Relaxed surfaces of SrCu2Ga3 (Cmcm)

Miller indices refer to the conventional cell with roughly a = 10.3 Å, b = 8.2 Å, c = 5.2 Å. A slab's termination, or an adsorbate's site, needn't be the most stable one. Unless it was free, the lattice is the bulk crystal's, which may come from another functional.

A (100) slab (8 Cu, 12 Ga and 4 Sr atoms), relaxed in RPBE with the first 12 atoms held:
24
Lattice="5.2453 0 0 0 8.343 0 0 0 23.9272" pbc="T T F"
Ga 1.311 3.525 6.319
Ga 3.934 4.818 6.319
Sr 3.934 1.568 6.535
Sr 1.311 6.775 6.535
Ga 1.311 1.866 8.464
Ga 3.934 6.477 8.464
Cu 0 4.171 8.652
Cu 2.623 4.171 8.652
Cu 0 0 9.519
Cu 2.623 0 9.519
Ga 3.934 2.305 9.706
Ga 1.311 6.038 9.706
Sr 1.311 2.738 11.696
Sr 3.934 5.604 11.696
Ga 3.934 0.637 11.751
Ga 1.311 7.706 11.751
Cu 0 0 13.935
Cu 2.623 0 13.935
Ga 3.934 2.157 14.104
Ga 1.311 6.186 14.104
Cu 0 4.171 14.6
Cu 2.623 4.171 14.6
Ga 1.311 1.983 14.951
Ga 3.934 6.36 14.951

A (100) slab with N added as an adsorbate (8 Cu, 12 Ga, 1 N and 4 Sr atoms), relaxed in RPBE with the first 12 atoms held:
25
Lattice="5.2453 0 0 0 8.343 0 0 0 23.9272" pbc="T T F"
Ga 1.311 1.978 6.472
Ga 3.934 6.365 6.472
Cu 0 4.171 6.822
Cu 2.623 4.171 6.822
Ga 3.934 2.155 7.334
Ga 1.311 6.188 7.334
Cu 0 0 7.51
Cu 2.623 0 7.51
Ga 3.934 0.593 9.706
Sr 1.311 2.757 9.706
Sr 3.934 5.586 9.706
Ga 1.311 7.75 9.706
Ga 3.934 2.282 11.735
Ga 1.311 6.001 11.69
Cu 2.637 8.299 11.904
Cu 5.231 8.299 11.904
Cu 2.628 4.147 12.813
Cu 5.24 4.147 12.813
Ga 1.311 1.816 13.012
Ga 3.934 6.429 13.017
Sr 1.311 7.255 14.84
N 1.311 1.559 15.043
Sr 3.934 1.724 15.028
Ga 1.311 3.638 15.106
Ga 3.934 4.978 15.267

A (100) slab (8 Cu, 12 Ga and 4 Sr atoms), relaxed in RPBE with the first 12 atoms held:
24
Lattice="5.2453 0 0 0 8.343 0 0 0 23.9272" pbc="T T F"
Ga 1.311 1.978 6.472
Ga 3.934 6.365 6.472
Cu 0 4.171 6.822
Cu 2.623 4.171 6.822
Ga 3.934 2.155 7.334
Ga 1.311 6.188 7.334
Cu 0 0 7.51
Cu 2.623 0 7.51
Ga 3.934 0.593 9.706
Sr 1.311 2.757 9.706
Sr 3.934 5.586 9.706
Ga 1.311 7.75 9.706
Ga 3.934 2.322 11.671
Ga 1.311 6.008 11.66
Cu 0 8.338 11.943
Cu 2.622 8.338 11.943
Cu 2.624 4.171 12.788
Cu 5.244 4.171 12.788
Ga 1.311 1.882 13.014
Ga 3.934 6.452 13.001
Sr 3.934 1.572 14.88
Sr 1.311 6.788 14.865
Ga 1.311 3.549 15.147
Ga 3.934 4.82 15.163
